Relaxed surfaces of HfTiN (Cmmm)

Miller indices refer to the conventional cell with roughly a = 7.0 Å, b = 7.5 Å, c = 3.1 Å. A slab's termination, or an adsorbate's site, needn't be the most stable one. Unless it was free, the lattice is the bulk crystal's, which may come from another functional.

A (100) slab with Hf2 beyond the crystal's formula (Hf16N14Ti14), relaxed in r2SCAN:
44
Lattice="3.1441 0 0 0 15.0437 0 0 0 28.2903" pbc="T T F"
Ti 1.572 0.018 7.618
N 0 0.016 8.835
N 1.572 3.911 8.817
N 1.572 11.168 8.792
Hf 0 2.332 8.866
Hf 0 12.742 8.858
Hf 0 5.43 9.022
Hf 0 9.64 8.99
Ti 1.572 0.018 10.245
Ti 1.572 7.547 10.393
Ti 1.572 3.785 11.015
Ti 1.572 11.256 10.991
Hf 0 13.483 12.339
N 1.572 0.008 12.357
Hf 0 1.574 12.365
N 0 3.761 12.43
Hf 0 5.951 12.371
N 1.572 7.523 12.45
Hf 0 9.101 12.382
N 0 11.295 12.396
Ti 1.572 3.757 13.803
Ti 1.572 11.312 13.775
Ti 1.572 0.004 14.487
Ti 1.572 7.493 14.515
N 1.572 11.281 15.841
N 0 0 15.861
Hf 0 2.187 15.926
N 1.572 3.753 15.934
N 0 7.509 15.894
Hf 0 9.704 15.908
Hf 0 12.854 15.919
Hf 0 5.322 15.952
Ti 1.572 7.548 17.299
Ti 1.572 15.02 17.275
Ti 1.572 11.258 17.897
Ti 1.572 3.742 18.046
Hf 0 9.165 19.301
Hf 0 13.375 19.269
Hf 0 1.429 19.424
Hf 0 6.063 19.432
N 0 3.745 19.455
N 1.572 7.637 19.498
N 1.572 14.894 19.473
Ti 1.572 3.743 20.672

A (100) slab with Hf2Ti2 beyond the crystal's formula (Hf16N14Ti16), relaxed in r2SCAN:
46
Lattice="6.2882 0 0 0 7.5219 0 0 0 28.2903" pbc="T T F"
Ti 1.572 0 7.607
Ti 4.716 0 7.659
N 4.716 3.761 8.777
N 0.02 0 8.913
N 3.124 0 8.913
Hf 3.192 2.193 8.897
Hf 6.24 2.193 8.897
Hf 3.192 5.329 8.897
Hf 6.24 5.329 8.897
Ti 1.572 0 10.299
Ti 4.716 0 10.31
Ti 1.572 3.761 10.968
Ti 4.716 3.761 10.985
N 1.572 0 12.404
N 4.716 0 12.408
Hf 0.001 1.57 12.405
Hf 3.143 1.57 12.405
N 3.147 3.761 12.382
N 6.285 3.761 12.382
Hf 0.001 5.952 12.405
Hf 3.143 5.952 12.405
Ti 1.572 3.761 13.77
Ti 4.716 3.761 13.778
Ti 1.572 0 14.513
Ti 4.716 0 14.52
N 0.003 0 15.908
N 3.141 0 15.908
Hf 3.146 2.191 15.885
Hf 6.287 2.191 15.885
N 1.572 3.761 15.882
N 4.716 3.761 15.886
Hf 3.146 5.33 15.885
Hf 6.287 5.33 15.885
Ti 1.572 0 17.305
Ti 4.716 0 17.323
Ti 1.572 3.761 17.98
Ti 4.716 3.761 17.991
Hf 0.048 1.568 19.393
Hf 3.096 1.568 19.393
N 3.164 3.761 19.377
N 6.268 3.761 19.377
Hf 0.048 5.954 19.393
Hf 3.096 5.954 19.393
N 1.572 0 19.513
Ti 1.572 3.761 20.631
Ti 4.716 3.761 20.683

A (100) slab with Hf2 beyond the crystal's formula (Hf10N8Ti8), relaxed in r2SCAN:
26
Lattice="3.1441 0 0 0 7.5219 0 0 0 29.0101" pbc="T T F"
N 1.572 3.761 7.408
Hf 0 2.216 7.608
Hf 0 5.306 7.608
Ti 1.572 0 8.928
Ti 1.572 3.761 9.62
N 1.572 0 11.018
Hf 0 1.568 10.956
N 0 3.761 11.037
Hf 0 5.954 10.956
Ti 1.572 3.761 12.402
Ti 1.572 0 13.101
N 0 0 14.505
Hf 0 2.188 14.505
N 1.572 3.761 14.505
Hf 0 5.334 14.505
Ti 1.572 0 15.909
Ti 1.572 3.761 16.608
N 1.572 0 17.992
N 0 3.761 17.973
Hf 0 1.568 18.054
Hf 0 5.954 18.054
Ti 1.572 3.761 19.39
Ti 1.572 0 20.082
Hf 0 2.216 21.402
Hf 0 5.306 21.402
N 1.572 3.761 21.602

A (100) slab with Hf6Ti2 beyond the crystal's formula (Hf16N10Ti12), relaxed in r2SCAN:
38
Lattice="6.2882 0 0 0 7.5219 0 0 0 25.5076" pbc="T T F"
N 1.572 3.761 7.433
Hf 0.057 2.149 7.642
Hf 3.087 2.149 7.642
Hf 0.057 5.373 7.642
Hf 3.087 5.373 7.642
Ti 1.572 0 8.883
Ti 4.716 0 8.919
Ti 1.572 3.761 9.62
Ti 4.716 3.761 9.565
N 1.572 0 11.004
N 4.716 0 11.008
Hf 0.001 1.568 10.969
Hf 3.143 1.568 10.969
N 0 3.761 11.045
N 3.144 3.761 11.045
Hf 0.001 5.954 10.969
Hf 3.143 5.954 10.969
Ti 1.572 3.761 12.413
Ti 4.716 3.761 12.394
Ti 1.572 0 13.114
Ti 4.716 0 13.095
N 0 0 14.463
N 3.144 0 14.463
Hf 3.145 2.193 14.538
Hf 6.287 2.193 14.538
N 1.572 3.761 14.5
N 4.716 3.761 14.504
Hf 3.145 5.328 14.538
Hf 6.287 5.328 14.538
Ti 1.572 0 15.942
Ti 4.716 0 15.888
Ti 1.572 3.761 16.588
Ti 4.716 3.761 16.625
Hf 3.201 1.612 17.866
Hf 6.231 1.612 17.866
Hf 3.201 5.91 17.866
Hf 6.231 5.91 17.866
N 4.716 0 18.075

A (100) slab with Hf2N2 beyond the crystal's formula (Hf16N16Ti14), relaxed in r2SCAN:
46
Lattice="6.2882 0 0 0 7.5219 0 0 0 28.2903" pbc="T T F"
Ti 4.716 0 7.689
N 1.572 3.761 8.71
N 0.008 0 8.804
N 3.136 0 8.804
N 4.716 3.761 8.905
Hf 3.174 2.224 8.955
Hf 6.258 2.224 8.955
Hf 3.174 5.298 8.955
Hf 6.258 5.298 8.955
Ti 1.572 0 10.185
Ti 4.716 0 10.338
Ti 1.572 3.761 10.992
Ti 4.716 3.761 11.044
N 1.572 0 12.369
N 4.716 0 12.402
Hf 0.011 1.562 12.358
Hf 3.134 1.562 12.358
N 0 3.761 12.426
N 3.144 3.761 12.426
Hf 0.011 5.96 12.358
Hf 3.134 5.96 12.358
Ti 1.572 3.761 13.791
Ti 4.716 3.761 13.807
Ti 1.572 0 14.483
Ti 4.716 0 14.499
N 0 0 15.864
N 3.144 0 15.864
Hf 3.155 2.199 15.932
Hf 6.278 2.199 15.932
N 1.572 3.761 15.888
N 4.716 3.761 15.921
Hf 3.155 5.323 15.932
Hf 6.278 5.323 15.932
Ti 1.572 0 17.246
Ti 4.716 0 17.298
Ti 1.572 3.761 17.952
Ti 4.716 3.761 18.106
Hf 0.03 1.537 19.335
Hf 3.114 1.537 19.335
Hf 0.03 5.985 19.335
Hf 3.114 5.985 19.335
N 1.572 0 19.385
N 3.152 3.761 19.486
N 6.28 3.761 19.486
N 4.716 0 19.58
Ti 1.572 3.761 20.602

A (100) slab with Ti2 beyond the crystal's formula (Hf12N12Ti14), relaxed in r2SCAN:
38
Lattice="3.1441 0 0 0 15.0437 0 0 0 26.2274" pbc="T T F"
Ti 1.572 0 7.868
Ti 1.572 3.555 8.303
Ti 1.572 11.488 8.303
Hf 0 5.982 9.44
N 1.572 7.522 9.355
Hf 0 9.061 9.44
N 0 3.752 9.544
N 0 11.292 9.544
N 1.572 0 9.832
Hf 0 1.558 9.8
Hf 0 13.486 9.8
Ti 1.572 3.82 10.988
Ti 1.572 11.224 10.988
Ti 1.572 7.522 11.584
Ti 1.572 0 11.881
N 0 7.522 12.932
Hf 0 2.199 13.145
N 1.572 3.761 13.114
Hf 0 5.323 13.082
Hf 0 9.721 13.082
N 1.572 11.283 13.114
Hf 0 12.845 13.145
N 0 0 13.296
Ti 1.572 7.522 14.347
Ti 1.572 0 14.644
Ti 1.572 3.702 15.24
Ti 1.572 11.342 15.24
Hf 0 5.964 16.428
N 1.572 7.522 16.395
Hf 0 9.08 16.428
N 0 3.77 16.683
N 0 11.274 16.683
Hf 0 1.54 16.787
Hf 0 13.504 16.787
N 1.572 0 16.872
Ti 1.572 3.967 17.924
Ti 1.572 11.077 17.924
Ti 1.572 7.522 18.36
